Relaxed point defects in Ca11Al14O32 (C2)

Each is one defect in a periodic cell, named by the atoms that it adds and removes. Nearby atoms may have rearranged, and its site needn't be the most stable one. Unless it was free, the lattice is the bulk crystal's, which may come from another functional.

Pd in place of one Al atom (Al13Ca11O32Pd, charge +2, atomic moments summing to 0.9 μB), loosely relaxed in r2SCAN:
57
Lattice="0.0774 -5.9932 8.4852 0.0774 5.9932 8.4852 -8.4858 -5.9932 -0.0007" pbc="T T T"
Ca -3.073 -1.626 1.282
O -7.121 -5.902 2.053
O -6.106 -3.535 2.919
O -4.654 -1.239 2.943
Al -7.382 -4.669 3.254
O -2.684 0.606 3.822
Al -4.168 -0.153 4.235
Ca -4.18 -3.29 4.277
O -7.309 -5.272 4.907
Ca -7.466 -7.606 5.301
Ca -1.179 1.233 5.419
O -3.691 -1.251 5.521
O -2.22 -3.52 5.594
O -5.194 -3.766 6.402
Al -2.305 -1.933 6.364
O -0.869 -0.965 6.422
Al -6.576 -4.788 6.456
Ca -5.25 -1.456 7.119
O -6.374 -6.34 7.278
O -8.098 -4.177 7.261
Al -5.167 -7.636 7.427
O -3.497 -7.075 7.377
Ca -3.227 -4.679 7.555
O -6.181 0.837 7.562
O -2.986 -2.371 7.924
O -7.155 -1.533 8.308
O -1.241 3.766 8.307
Ca -8.342 -11.571 8.482
Ca 0.029 -0.504 8.552
Pd -8.14 -3.117 8.894
O -5.26 -8.327 9.042
O -2.011 -5.474 9.446
O -4.74 -1.064 9.541
Ca -4.999 1.357 9.485
Al -3.158 -1.808 9.568
O -0.344 1.33 9.792
Al -6.379 -1.366 9.931
O -1.983 -0.586 9.924
Al -5.972 -7.943 10.619
O -7.455 -7.062 10.626
O -7.088 -2.856 10.556
O -2.814 -3.002 10.741
Al -1.803 0.97 10.704
O -3.094 2.112 10.69
Al -2.025 -4.53 10.912
O -0.418 -4.047 11.529
Ca -7.224 -4.97 11.623
Ca -0.972 -1.808 11.797
O -1.061 0.541 12.255
O -5.512 -5.281 13.191
O -7.782 -3.964 13.831
Al -0.886 1.304 13.81
O -1.478 -2.521 13.956
Al -6.146 -4.328 14.516
O -5.562 -2.69 14.628
O -1.114 0.16 15.114
Al -1.799 -1.456 15.262

Co in place of one Al atom (Al13Ca11CoO32, atomic moments summing to 3.8 μB), relaxed in r2SCAN:
57
Lattice="0.0774 -5.9932 8.4852 0.0774 5.9932 8.4852 -8.4858 -5.9932 -0.0007" pbc="T T T"
Ca -3.082 -1.669 1.19
O -7.124 -5.818 1.89
O -6.126 -3.482 2.903
O -4.608 -1.249 2.934
Al -7.371 -4.675 3.184
O -2.693 0.596 3.893
Ca -4.194 -3.279 4.239
Al -4.193 -0.165 4.262
O -7.213 -5.376 4.778
Ca -7.425 -7.729 5.18
Ca -1.105 1.337 5.332
O -2.253 -3.477 5.582
O -3.808 -1.264 5.59
O -5.197 -3.856 6.336
Al -6.595 -4.878 6.359
Al -2.351 -1.89 6.377
O -0.906 -0.947 6.42
O -6.388 -6.4 7.22
O -8.042 -4.254 7.16
O -3.594 -7.049 7.305
Ca -5.344 -1.643 7.296
Al -5.217 -7.683 7.416
Ca -3.256 -4.692 7.469
O -6.275 0.543 7.492
O -3.048 -2.359 7.951
O -1.247 3.916 8.199
Ca -8.395 -6.311 8.483
Al -8.407 -3.171 8.477
Ca -8.386 -0.007 8.456
O -7.089 -2.069 8.77
O -5.28 -8.327 9.048
O -2.068 -5.491 9.392
Ca -5.115 1.324 9.43
Al -3.135 -1.65 9.554
O -4.757 -1.025 9.648
O -1.924 -0.411 9.749
O -0.272 1.732 9.793
Al -6.362 -1.466 10.282
Al -5.974 -7.877 10.617
O -7.403 -6.909 10.581
Al -1.724 1.122 10.597
O -3.128 2.135 10.61
Co -2.097 -4.443 10.838
O -2.766 -2.78 10.806
Ca -7.204 -4.669 11.599
O -0.376 -3.967 11.601
O -6.738 -2.454 11.612
Ca -0.911 -1.724 11.812
O -1.091 0.647 12.179
O -5.558 -5.297 13.132
O -1.523 -2.453 13.844
Al -0.946 1.308 13.786
O -7.829 -4.056 13.898
Al -6.211 -4.474 14.528
O -5.589 -2.874 14.755
O -1.227 0.163 15.067
Al -1.906 -1.479 15.177

Co in place of one Al atom (Al13Ca11CoO32, charge -2, atomic moments summing to 2.7 μB), loosely relaxed in r2SCAN:
57
Lattice="0.0774 -5.9932 8.4852 0.0774 5.9932 8.4852 -8.4858 -5.9932 -0.0007" pbc="T T T"
Ca -3.079 -1.613 1.169
O -7.084 -5.763 1.874
O -6.158 -3.443 2.92
O -4.586 -1.284 2.945
Al -7.371 -4.666 3.176
O -2.751 0.69 3.856
Ca -4.193 -3.3 4.231
Al -4.2 -0.157 4.234
O -7.188 -5.409 4.731
Ca -7.442 -7.725 5.201
Ca -1.11 1.344 5.39
O -2.25 -3.455 5.584
O -3.803 -1.24 5.566
Al -6.578 -4.92 6.329
O -5.187 -3.885 6.278
Al -2.364 -1.877 6.372
O -0.932 -0.924 6.392
O -8.066 -4.374 7.046
O -6.435 -6.485 7.13
O -3.627 -7.019 7.253
Ca -5.339 -1.68 7.31
Al -5.221 -7.699 7.395
O -6.243 0.554 7.47
Ca -3.288 -4.687 7.616
O -3.066 -2.331 7.935
O -1.329 4.013 8.228
Ca -8.367 -6.222 8.514
Co -8.34 -3.195 8.518
Ca -8.406 -0.049 8.479
O -7.011 -1.875 8.747
O -5.287 -8.334 9.033
Ca -5.115 1.324 9.417
O -2.01 -5.438 9.498
Al -3.112 -1.702 9.575
O -4.688 -0.984 9.733
O -1.916 -0.448 9.756
O -0.286 1.635 9.958
Al -6.321 -1.42 10.287
Al -5.963 -7.857 10.605
O -7.426 -6.951 10.61
Al -1.771 1.072 10.643
O -3.167 2.105 10.615
O -2.649 -2.871 10.73
Al -2.036 -4.475 10.941
Ca -7.11 -4.613 11.493
O -0.42 -4.048 11.591
O -6.743 -2.373 11.635
Ca -0.905 -1.726 11.795
O -1.239 0.56 12.252
O -5.571 -5.312 13.111
O -1.532 -2.434 13.838
Al -0.969 1.303 13.796
O -7.838 -4.068 13.852
Al -6.222 -4.49 14.502
O -5.569 -2.903 14.731
O -1.24 0.198 15.102
Al -1.912 -1.455 15.183

Co in place of one Al atom (Al13Ca11CoO32, charge -1, atomic moments summing to 2.9 μB), loosely relaxed in r2SCAN:
57
Lattice="0.0774 -5.9932 8.4852 0.0774 5.9932 8.4852 -8.4858 -5.9932 -0.0007" pbc="T T T"
Ca -3.07 -1.634 1.185
O -7.098 -5.794 1.882
O -6.153 -3.461 2.912
O -4.607 -1.246 2.928
Al -7.375 -4.677 3.172
O -2.755 0.69 3.851
Ca -4.203 -3.287 4.243
Al -4.205 -0.15 4.244
O -7.18 -5.408 4.734
Ca -7.419 -7.726 5.184
Ca -1.107 1.34 5.383
O -2.256 -3.461 5.575
O -3.8 -1.244 5.56
Al -6.579 -4.914 6.33
O -5.183 -3.881 6.33
Al -2.362 -1.881 6.366
O -0.925 -0.936 6.385
O -8.066 -4.383 7.05
O -6.403 -6.444 7.192
O -3.627 -6.998 7.255
Ca -5.337 -1.634 7.299
Al -5.213 -7.694 7.398
Ca -3.224 -4.68 7.538
O -6.242 0.568 7.489
O -3.062 -2.335 7.934
O -1.338 4.051 8.228
Ca -8.405 -6.239 8.486
Co -8.407 -3.183 8.485
Ca -8.408 -0.063 8.486
O -6.989 -1.944 8.744
O -5.267 -8.33 9.037
Ca -5.106 1.314 9.432
O -2.088 -5.422 9.483
Al -3.115 -1.7 9.574
O -4.701 -1.003 9.716
O -1.924 -0.45 9.778
O -0.262 1.612 9.921
Al -6.329 -1.444 10.285
Al -5.967 -7.874 10.604
O -7.403 -6.929 10.585
Al -1.749 1.08 10.64
O -3.145 2.113 10.638
O -2.689 -2.882 10.732
Al -2.041 -4.472 10.939
Ca -7.222 -4.653 11.586
O -0.419 -4.046 11.564
O -6.721 -2.433 11.618
Ca -0.911 -1.732 11.786
O -1.151 0.586 12.237
O -5.58 -5.307 13.122
O -1.526 -2.431 13.839
Al -0.956 1.316 13.8
O -7.834 -4.047 13.892
Al -6.213 -4.474 14.519
O -5.566 -2.884 14.728
O -1.231 0.2 15.092
Al -1.92 -1.444 15.172

Co in place of one Al atom (Al13Ca11CoO32, charge +1, atomic moments summing to 4.7 μB), relaxed in r2SCAN:
57
Lattice="0.0774 -5.9932 8.4852 0.0774 5.9932 8.4852 -8.4858 -5.9932 -0.0007" pbc="T T T"
Ca -3.092 -1.725 1.157
O -7.131 -5.817 1.877
O -6.139 -3.475 2.91
O -4.583 -1.255 2.919
Al -7.35 -4.691 3.179
O -2.746 0.671 3.876
Ca -4.18 -3.294 4.225
Al -4.234 -0.176 4.256
O -7.28 -5.35 4.784
Ca -7.421 -7.73 5.196
Ca -1.095 1.334 5.428
O -2.253 -3.464 5.581
O -3.789 -1.237 5.575
O -5.196 -3.858 6.309
Al -6.599 -4.872 6.355
Al -2.348 -1.882 6.376
O -0.925 -0.907 6.424
O -6.386 -6.4 7.201
O -8.037 -4.249 7.172
O -3.585 -7.053 7.317
Ca -5.342 -1.652 7.286
Al -5.214 -7.682 7.411
Ca -3.283 -4.688 7.44
O -6.266 0.524 7.474
O -3.053 -2.363 7.942
O -1.233 3.936 8.195
Ca -8.342 -0.016 8.411
Ca -8.376 -6.315 8.497
Al -8.405 -3.167 8.49
O -7.078 -2.073 8.773
O -5.285 -8.325 9.046
Ca -5.118 1.319 9.409
O -2.073 -5.431 9.46
Al -3.138 -1.663 9.541
O -4.748 -1.034 9.671
O -1.9 -0.472 9.812
O -0.291 1.721 9.787
Al -6.361 -1.469 10.288
Al -5.971 -7.873 10.616
O -7.404 -6.912 10.603
Al -1.732 1.105 10.601
O -3.143 2.108 10.58
O -2.764 -2.866 10.754
Co -2.037 -4.465 10.924
O -0.389 -3.986 11.542
Ca -7.218 -4.644 11.597
O -6.751 -2.437 11.627
Ca -0.887 -1.674 11.816
O -1.098 0.656 12.19
O -5.573 -5.287 13.113
O -1.511 -2.459 13.83
Al -0.947 1.32 13.796
O -7.829 -4.05 13.913
Al -6.207 -4.472 14.524
O -5.575 -2.88 14.756
O -1.24 0.174 15.076
Al -1.901 -1.477 15.167

Co in place of one Al atom (Al13Ca11CoO32, charge +2), relaxed in r2SCAN:
57
Lattice="0.0774 -5.9932 8.4852 0.0774 5.9932 8.4852 -8.4858 -5.9932 -0.0007" pbc="T T T"
Ca -2.95 -1.613 1.329
O -7.1 -5.843 1.905
O -3.198 -3.807 2.195
O -6.134 -3.47 2.844
Al -7.361 -4.686 3.17
O -2.707 0.617 3.795
Al -4.197 -0.132 4.219
Ca -4.204 -3.286 4.272
O -7.172 -5.36 4.784
Ca -7.563 -7.703 5.099
Ca -1.123 1.317 5.352
O -3.834 -1.253 5.53
O -2.23 -3.443 5.595
Al -6.565 -4.849 6.349
Al -2.367 -1.839 6.335
O -5.138 -3.9 6.412
O -0.928 -0.879 6.359
O -6.408 -6.48 7.244
O -8.006 -4.318 7.195
O -3.644 -7.01 7.284
Ca -5.318 -1.643 7.328
Co -5.201 -7.688 7.394
O -6.171 0.599 7.546
Ca -3.157 -4.564 7.596
O -3.033 -2.256 7.922
O -1.29 3.874 8.177
Ca -8.378 -11.962 8.484
Ca -0.061 -0.326 8.514
Al 0.068 2.805 8.483
O -7.124 -2.057 8.758
O -5.281 -8.349 8.972
O -1.991 -5.469 9.454
Ca -5.028 1.202 9.518
Al -3.13 -1.699 9.587
O -4.768 -1.117 9.692
O -1.993 -0.392 9.842
O -0.301 1.723 9.794
Al -6.388 -1.507 10.291
O -7.451 -6.926 10.511
Al -6.018 -7.854 10.62
O -2.658 -2.92 10.676
Al -1.732 1.148 10.658
Al -1.992 -4.496 10.911
O -4.583 -7.185 11.361
Ca -7.211 -4.691 11.567
O -0.395 -4.042 11.575
O -6.818 -2.481 11.622
Ca -0.947 -1.732 11.778
O -1.019 0.671 12.213
O -5.53 -5.211 13.133
O -1.57 -2.484 13.811
Al -0.939 1.329 13.823
O -7.816 -4.02 14.04
Al -6.21 -4.512 14.559
O -5.468 -2.81 14.682
Al -1.862 -1.507 15.149
O -1.277 0.152 15.079

Co in place of one Al atom (Al13Ca11CoO32, charge -4, atomic moments summing to 2.6 μB), relaxed in r2SCAN:
57
Lattice="0.0774 -5.9932 8.4852 0.0774 5.9932 8.4852 -8.4858 -5.9932 -0.0007" pbc="T T T"
Ca -3.163 -1.691 1.058
O -7.033 -5.732 1.896
O -4.532 -1.303 2.937
O -6.242 -3.359 3.109
Al -7.397 -4.646 3.213
Ca -4.203 -3.304 4.239
Al -4.224 -0.188 4.251
O -7.276 -5.358 4.791
Ca -7.403 -7.728 5.263
Ca -1.195 1.363 5.48
O -2.253 -3.47 5.571
O -3.821 -1.299 5.555
O -5.208 -3.878 6.301
O -0.961 -0.899 6.349
Al -6.606 -4.91 6.376
Al -2.365 -1.89 6.373
O -6.528 -6.477 7.117
O -8.024 -4.202 7.175
Co -5.127 -7.862 7.318
O -3.466 -6.911 7.277
Ca -5.352 -1.676 7.302
O -6.319 0.494 7.426
Ca -3.294 -4.696 7.654
O -3.095 -2.322 7.927
O -1.189 3.975 8.209
Ca -8.341 -6.418 8.474
Ca 0.076 -5.851 8.527
Al -8.39 -3.146 8.509
O -7.098 -2.003 8.797
O -5.307 -8.418 9.161
Ca -5.039 1.347 9.265
O -2.052 -5.505 9.561
Al -3.106 -1.699 9.565
O -4.715 -1.024 9.696
O -1.881 -0.471 9.799
O -0.304 1.769 9.826
Al -6.342 -1.412 10.286
O -7.39 -6.865 10.639
Al -1.744 1.093 10.596
Al -5.971 -7.858 10.661
O -2.675 -2.868 10.738
O -3.157 2.081 10.666
Al -2.081 -4.484 10.967
Ca -7.123 -4.605 11.493
O -0.467 -4.089 11.613
O -6.82 -2.347 11.616
Ca -0.842 -1.736 11.735
O -1.162 0.602 12.194
O -2.756 -5.226 12.4
O -5.681 -5.487 13.091
O -7.836 -4.063 13.782
O -1.397 -2.366 13.82
Al -0.95 1.312 13.775
O -5.533 -2.982 14.409
Al -6.247 -4.539 14.453
O -1.111 0.199 15.089
Al -1.824 -1.426 15.179

Co in place of one Al atom (Al13Ca11CoO32, charge -3, atomic moments summing to 2.1 μB), loosely relaxed in r2SCAN:
57
Lattice="0.0774 -5.9932 8.4852 0.0774 5.9932 8.4852 -8.4858 -5.9932 -0.0007" pbc="T T T"
Ca -0.033 -0.03 0.043
Ca -3.246 -1.66 1.023
O -6.975 -5.621 1.825
O -4.511 -1.234 2.999
Al -7.362 -4.58 3.185
O -6.257 -3.255 3.23
O -2.686 0.736 3.879
Ca -4.15 -3.306 4.164
Al -4.136 -0.107 4.288
O -7.351 -5.331 4.761
Ca -7.413 -7.772 5.368
Ca -1.081 1.349 5.424
O -2.211 -3.41 5.528
O -3.799 -1.199 5.63
O -5.166 -3.914 6.216
Al -6.576 -4.924 6.318
Al -2.351 -1.87 6.385
O -0.92 -0.909 6.438
O -6.322 -9.272 6.83
O -6.452 -6.483 7.041
Co -4.985 -8.009 7.235
O -3.461 -6.954 7.207
O -7.955 -4.204 7.223
O -6.537 0.071 7.204
Ca -5.37 -1.861 7.345
Ca -3.303 -4.728 7.576
O -3.025 -2.402 7.926
O -1.18 3.951 8.188
Ca -8.173 -6.338 8.517
Al -8.378 -3.157 8.558
Ca -5.191 1.503 8.908
O -7.104 -2.054 8.984
O -5.413 -8.293 9.222
O -2.042 -5.444 9.489
Al -3.079 -1.671 9.517
O -4.671 -0.943 9.561
O -1.828 -0.45 9.648
O -0.298 1.776 9.888
Al -6.23 -1.294 10.329
Al -1.812 1.087 10.524
O -3.196 2.129 10.46
O -7.384 -6.76 10.742
O -2.667 -2.818 10.729
Al -5.973 -7.776 10.761
Al -2.049 -4.441 10.914
Ca -6.879 -4.429 11.373
O -0.416 -4.005 11.464
O -6.522 -2.176 11.759
Ca -0.855 -1.684 11.756
O -1.553 0.534 12.178
O -5.458 -5.146 13.067
O -7.893 -4.204 13.489
Al -1.041 1.268 13.663
O -1.333 -2.41 13.818
Al -6.459 -4.727 14.428
Al -1.802 -1.444 15.142
O -1.138 0.221 15.055

Au in place of one Al atom (Al13AuCa11O32), loosely relaxed in r2SCAN:
57
Lattice="0.0774 -5.9932 8.4852 0.0774 5.9932 8.4852 -8.4858 -5.9932 -0.0007" pbc="T T T"
Ca -3.176 -1.468 1.319
O -7.14 -5.861 1.874
O -3.183 -3.716 2.197
O -6.151 -3.583 2.905
O -4.772 -1.334 3.009
Al -7.367 -4.78 3.237
O -0.427 2.004 3.405
O -2.416 -0.007 3.6
Al -4.104 -0.209 4.144
Ca -4.211 -3.281 4.241
O -7.198 -5.484 4.827
Ca -7.491 -7.788 5.176
Ca -1.161 1.25 5.435
O -2.199 -3.467 5.525
O -3.772 -1.219 5.536
O -5.278 -3.829 6.293
Al -2.339 -1.892 6.31
Al -6.648 -4.886 6.401
O -0.896 -0.956 6.438
O -8.112 -4.228 7.172
Ca -5.299 -1.675 7.25
O -3.627 -7.057 7.374
O -6.403 -6.342 7.352
O -6.111 0.526 7.42
Al -5.262 -7.662 7.478
Ca -3.428 -4.659 7.477
O -3.154 -2.306 7.818
Ca -8.157 -0.002 8.309
O -1.214 4.053 8.326
Ca 0.033 -0.336 8.547
Al 0.071 2.861 8.516
O -7.037 -2.067 8.738
O -5.333 -8.395 9.07
Al -3.02 -1.585 9.4
O -2.141 -0.079 9.475
Ca -4.941 1.276 9.492
O -3.483 -5.117 9.662
O -4.676 -1.157 9.801
O -0.222 1.771 9.847
O -1.825 -2.61 10.137
Al -6.336 -1.514 10.294
Al -6.057 -7.973 10.624
O -7.463 -6.968 10.639
Al -1.737 1.221 10.591
Au -2.046 -4.46 10.849
Ca -7.089 -4.701 11.549
O -6.774 -2.478 11.621
Ca -0.791 -1.738 11.97
O -1.16 0.591 12.16
O -5.265 -5.078 13.048
O -7.755 -4.24 13.848
Al -0.942 1.264 13.771
O -1.618 -2.504 13.965
Al -6.078 -4.454 14.467
O -5.663 -2.804 14.774
O -1.25 0.183 15.124
Al -1.94 -1.466 15.279

Au in place of one Al atom (Al13AuCa11O32, charge +2), loosely relaxed in r2SCAN:
57
Lattice="0.0774 -5.9932 8.4852 0.0774 5.9932 8.4852 -8.4858 -5.9932 -0.0007" pbc="T T T"
Ca -3.156 -1.621 1.239
O -7.158 -5.831 1.857
O -3.177 -3.758 2.151
O -6.174 -3.534 2.908
O -4.699 -1.3 2.948
Al -7.38 -4.751 3.217
O -0.486 1.995 3.357
O -2.432 0.11 3.685
Ca -4.195 -3.318 4.214
Al -4.138 -0.217 4.177
O -7.256 -5.443 4.811
Ca -7.497 -7.762 5.207
O -2.211 -3.486 5.544
O -3.76 -1.25 5.525
Ca -1.131 1.229 5.48
O -5.256 -3.837 6.25
Al -2.329 -1.91 6.328
Al -6.64 -4.871 6.371
O -0.898 -0.958 6.445
O -8.087 -4.213 7.172
Ca -5.305 -1.693 7.23
O -6.386 -6.342 7.297
O -3.601 -7.058 7.36
Ca -3.431 -4.677 7.385
O -6.077 0.526 7.408
Al -5.244 -7.653 7.45
O -3.138 -2.336 7.848
Ca -8.125 0.009 8.258
O -1.197 4.051 8.303
Ca -8.405 -6.316 8.526
Al -8.392 -3.123 8.515
O -7.024 -2.05 8.733
O -5.312 -8.379 9.047
Al -3.049 -1.569 9.411
Ca -4.979 1.291 9.447
O -2.078 -0.135 9.512
O -3.444 -5.075 9.669
O -4.679 -1.117 9.812
O -0.205 1.789 9.85
O -1.898 -2.651 10.2
Al -6.34 -1.472 10.271
Al -6.033 -7.942 10.599
O -7.434 -6.937 10.623
Al -1.705 1.205 10.591
Au -2.096 -4.457 10.871
Ca -7.104 -4.712 11.548
O -6.765 -2.45 11.614
Ca -0.736 -1.697 11.954
O -1.126 0.602 12.16
O -5.284 -5.077 13.039
Al -0.924 1.277 13.768
O -7.746 -4.207 13.862
O -1.606 -2.508 13.938
Al -6.074 -4.444 14.468
O -5.628 -2.795 14.738
O -1.235 0.177 15.104
Al -1.913 -1.461 15.265

Au in place of one Al atom (Al13AuCa11O32, charge -2), relaxed in r2SCAN:
57
Lattice="0.0774 -5.9932 8.4852 0.0774 5.9932 8.4852 -8.4858 -5.9932 -0.0007" pbc="T T T"
Ca -0.013 -0.013 0.027
Ca -3.066 -1.66 1.229
O -7.119 -5.831 1.898
O -6.017 -3.539 2.849
O -4.619 -1.28 2.934
Al -7.315 -4.665 3.191
O -2.657 0.496 4.021
Ca -4.184 -3.317 4.25
Al -4.171 -0.195 4.261
O -7.072 -5.441 4.749
Ca -7.418 -7.739 5.157
Ca -1.101 1.385 5.195
O -2.234 -3.487 5.581
O -3.88 -1.366 5.566
Al -2.368 -1.876 6.342
Al -6.568 -4.924 6.355
O -5.179 -3.896 6.374
O -0.877 -1.002 6.385
O -8.019 -4.289 7.137
O -6.409 -6.454 7.213
O -3.61 -7.038 7.256
Ca -5.333 -1.664 7.305
Al -5.206 -7.705 7.394
O -6.282 0.546 7.488
Ca -3.196 -4.671 7.57
O -3.067 -2.254 7.923
O -1.269 3.85 8.193
Ca 0.068 -0.354 8.448
Al 0.077 2.789 8.444
O -7.11 -2.087 8.758
O -5.257 -8.358 9.019
O -2.015 -5.718 9.289
Ca -5.093 1.297 9.419
Al -3.162 -1.66 9.602
O -4.798 -1.006 9.563
O -1.929 -0.391 9.661
O -0.244 1.706 9.772
Al -6.362 -1.475 10.26
Au -2.592 -4.16 10.404
O -7.362 -6.915 10.522
Al -5.956 -7.915 10.595
Al -1.7 1.092 10.569
O -3.096 2.109 10.617
O -3.042 -2.347 11.196
Ca -7.172 -4.711 11.565
O -6.756 -2.479 11.579
O -0.201 -3.812 11.723
Ca -0.959 -1.769 11.837
O -1.057 0.649 12.158
O -5.577 -5.357 13.133
Al -0.933 1.299 13.772
O -7.816 -4.06 13.873
O -1.505 -2.433 13.889
Al -6.21 -4.499 14.513
O -5.576 -2.901 14.733
O -1.187 0.158 15.054
Al -1.907 -1.464 15.202

Au in place of one Al atom (Al13AuCa11O32, charge -1, atomic moments summing to 0.8 μB), loosely relaxed in r2SCAN:
57
Lattice="0.0774 -5.9932 8.4852 0.0774 5.9932 8.4852 -8.4858 -5.9932 -0.0007" pbc="T T T"
Ca -3.079 -1.737 1.179
O -7.127 -5.824 1.888
O -6.03 -3.527 2.865
O -4.595 -1.291 2.944
Al -7.326 -4.663 3.186
O -2.748 0.646 3.889
Ca -4.168 -3.302 4.24
Al -4.211 -0.183 4.254
O -7.107 -5.431 4.751
Ca -7.404 -7.738 5.157
Ca -1.082 1.38 5.217
O -2.251 -3.498 5.611
O -3.775 -1.259 5.595
Al -6.563 -4.905 6.341
O -5.173 -3.869 6.349
Al -2.335 -1.907 6.406
O -0.874 -0.991 6.4
O -8.017 -4.281 7.124
O -6.378 -6.427 7.21
O -3.601 -7.069 7.254
Ca -5.336 -1.648 7.294
Al -5.209 -7.709 7.392
Ca -3.238 -4.734 7.513
O -6.288 0.53 7.484
O -3.029 -2.35 7.998
O -1.259 3.841 8.177
Al -8.395 -3.205 8.441
Ca -8.384 -6.328 8.458
Ca -8.404 -0.038 8.485
O -7.094 -2.088 8.751
O -5.268 -8.342 9.027
O -2.023 -5.767 9.308
Ca -5.118 1.318 9.413
Al -3.168 -1.595 9.609
O -4.801 -0.986 9.564
O -1.921 -0.369 9.661
O -0.238 1.713 9.774
Al -6.368 -1.468 10.261
O -7.36 -6.904 10.547
Au -2.599 -4.264 10.488
Al -5.956 -7.906 10.607
Al -1.697 1.112 10.574
O -3.108 2.107 10.619
O -2.986 -2.384 11.144
Ca -7.194 -4.69 11.574
O -6.739 -2.472 11.584
O -0.237 -3.842 11.705
Ca -0.917 -1.756 11.846
O -1.071 0.656 12.163
O -5.599 -5.358 13.137
Al -0.944 1.294 13.782
O -7.833 -4.056 13.886
O -1.506 -2.465 13.869
Al -6.229 -4.499 14.521
O -5.585 -2.907 14.742
O -1.207 0.14 15.054
Al -1.902 -1.494 15.182

Au in place of one Al atom (Al13AuCa11O32, charge +1, atomic moments summing to 0.9 μB), loosely relaxed in r2SCAN:
57
Lattice="0.0774 -5.9932 8.4852 0.0774 5.9932 8.4852 -8.4858 -5.9932 -0.0007" pbc="T T T"
Ca -3.165 -1.619 1.266
O -7.152 -5.841 1.855
O -3.19 -3.753 2.171
O -6.188 -3.547 2.913
O -4.71 -1.322 2.975
Al -7.394 -4.766 3.216
O -0.5 1.967 3.352
O -2.434 0.078 3.658
Ca -4.209 -3.305 4.227
Al -4.131 -0.22 4.183
O -7.251 -5.444 4.818
Ca -7.472 -7.775 5.186
O -2.222 -3.489 5.545
O -3.756 -1.235 5.548
Ca -1.139 1.255 5.475
O -5.267 -3.833 6.27
Al -2.329 -1.913 6.335
Al -6.647 -4.877 6.384
O -0.893 -0.966 6.448
O -8.093 -4.225 7.186
O -6.379 -6.341 7.316
Ca -5.298 -1.685 7.252
O -3.605 -7.062 7.389
Ca -3.438 -4.688 7.387
O -6.091 0.52 7.416
Al -5.247 -7.664 7.465
O -3.137 -2.35 7.854
Ca -8.13 -0.009 8.269
O -1.209 4.047 8.322
Al -8.402 -3.129 8.526
Ca 0.07 -0.316 8.538
O -7.028 -2.061 8.739
O -5.316 -8.38 9.069
Al -3.042 -1.571 9.414
O -2.088 -0.128 9.503
Ca -4.988 1.276 9.467
O -3.552 -5.04 9.697
O -4.686 -1.132 9.794
O -0.223 1.775 9.852
O -1.874 -2.634 10.195
Al -6.345 -1.498 10.298
Al -6.041 -7.947 10.622
O -7.442 -6.94 10.641
Al -1.724 1.199 10.596
Au -2.121 -4.462 10.834
Ca -7.107 -4.666 11.561
O -6.773 -2.453 11.631
Ca -0.746 -1.716 11.988
O -1.154 0.593 12.172
O -5.294 -5.096 13.045
Al -0.937 1.267 13.781
O -7.759 -4.222 13.871
O -1.583 -2.503 13.952
Al -6.08 -4.451 14.471
O -5.636 -2.811 14.768
O -1.252 0.181 15.131
Al -1.921 -1.475 15.268

Au in place of one Al atom (Al13AuCa11O32, charge +4), loosely relaxed in r2SCAN:
57
Lattice="0.0774 -5.9932 8.4852 0.0774 5.9932 8.4852 -8.4858 -5.9932 -0.0007" pbc="T T T"
Ca -8.483 -5.992 0.093
Ca -2.537 -1.922 1.729
O -7.133 -5.744 1.992
O -6.193 -3.255 2.467
O -4.37 -1.3 2.966
Al -7.428 -4.378 3.087
O -2.673 0.673 4.017
Ca -4.301 -3.359 4.315
Al -4.162 -0.171 4.3
O -7.279 -4.98 4.727
Ca -8.016 -7.702 5.192
O -2.068 -3.192 5.292
Ca -1.114 1.344 5.541
O -3.991 -1.268 5.658
Al -6.55 -4.997 6.323
Al -2.465 -1.821 6.341
O -5.096 -4.069 6.521
O -1.099 -0.748 6.464
O -6.491 -6.808 6.597
O -1.666 -5.735 6.716
O -7.904 -4.4 7.342
Ca -5.364 -1.821 7.409
O -6.278 0.457 7.533
O -3.99 -7.167 7.824
O -3.037 -2.381 7.91
Ca -3.384 -4.639 8.094
O -1.17 3.837 8.112
Ca -8.401 -6.438 8.501
Al -8.361 -3.261 8.593
O -4.431 -8.149 8.854
O -7.102 -2.152 9.094
Ca -4.984 1.318 9.412
Al -3.108 -1.767 9.539
O -1.909 -5.686 9.675
O -4.682 -1.003 9.665
O -6.782 -6.449 10.044
O -1.847 -0.624 9.976
O -0.44 1.843 9.985
Al -5.619 -7.647 10.367
Al -6.245 -1.298 10.37
O -2.943 -3.159 10.552
Al -1.751 0.959 10.774
O -3.195 1.907 10.816
Al -2.026 -4.574 11.02
Ca -7.163 -4.782 11.453
O -0.528 -3.796 11.651
O -6.401 -2.233 11.928
Ca -1.619 -1.799 12.045
O -1.026 0.468 12.335
O -5.093 -2.311 12.593
O -5.581 -5.288 13.055
Al -1.06 1.332 13.867
O -7.869 -4.063 14.069
O -2.726 -2.253 14.09
Au -4.707 -1.666 14.449
Al -6.405 -4.874 14.477
Al -2.147 -1.383 15.49
